Relaxed structures from a DFT study of the gas-phase reaction C6H5NH2 + SiCl(OSiH3)3 → HCl + Si(OSiH3)3(NHC6H5); second reactant: a molecular model of a chloride, surface modeled: silica

They can include metastable forms and fragments. Learned potentials proposed many of the starting structures.

The reactants' complex (6 C, 1 Cl, 16 H, 1 N, 3 O and 4 Si atoms, singlet), relaxed in ωB97X-D3(BJ):
31
pbc="F F F"
N 0.936 -1.903 0.091
H 1.828 -1.641 0.484
H 0.701 -2.86 0.308
C 0.762 -1.553 -1.257
C 1.553 -0.555 -1.844
H 2.346 -0.083 -1.257
C 1.321 -0.159 -3.16
H 1.945 0.625 -3.601
C 0.303 -0.748 -3.914
H 0.124 -0.433 -4.945
C -0.478 -1.748 -3.332
H -1.278 -2.222 -3.909
C -0.256 -2.149 -2.016
H -0.881 -2.925 -1.564
Si -1.558 -1.261 1.896
H -1.879 -1.126 0.456
H -2.806 -1.108 2.686
H -0.985 -2.596 2.191
O -0.541 -0.068 2.397
Si 0.464 1.057 1.827
Cl 2.395 0.446 2.141
O 0.242 2.422 2.662
Si -0.124 2.793 4.225
H -1.577 2.602 4.46
H 0.238 4.212 4.45
H 0.645 1.921 5.148
O 0.283 1.327 0.26
Si -0.709 1.813 -0.959
H -1.339 0.646 -1.611
H 0.092 2.591 -1.931
H -1.768 2.686 -0.383

An intermediate (6 C, 1 Cl, 16 H, 1 N, 3 O and 4 Si atoms, singlet), relaxed in ωB97X-D3(BJ):
31
pbc="F F F"
N 0.368 -0.502 1.181
H 0.821 -1.472 0.911
H 0.617 -0.295 2.146
C -1.074 -0.477 0.99
C -1.635 -1.312 0.026
H -0.996 -2.008 -0.524
C -3.008 -1.24 -0.21
H -3.459 -1.891 -0.963
C -3.804 -0.347 0.513
H -4.879 -0.297 0.322
C -3.228 0.477 1.481
H -3.847 1.175 2.05
C -1.854 0.418 1.721
H -1.391 1.071 2.466
Si -0.636 2.893 -0.394
H -1.541 1.972 -1.122
H -1.375 3.576 0.695
H -0.076 3.9 -1.327
O 0.608 2.052 0.299
Si 1.277 0.607 0.042
Cl 1.892 -2.632 0.04
O 2.785 0.59 0.551
Si 4.197 -0.292 0.573
H 4.181 -1.24 1.706
H 5.257 0.723 0.812
H 4.437 -0.943 -0.729
O 0.971 0.129 -1.446
Si 1.298 -0.965 -2.656
H 2.714 -1.376 -2.653
H 1.025 -0.198 -3.903
H 0.355 -2.099 -2.598
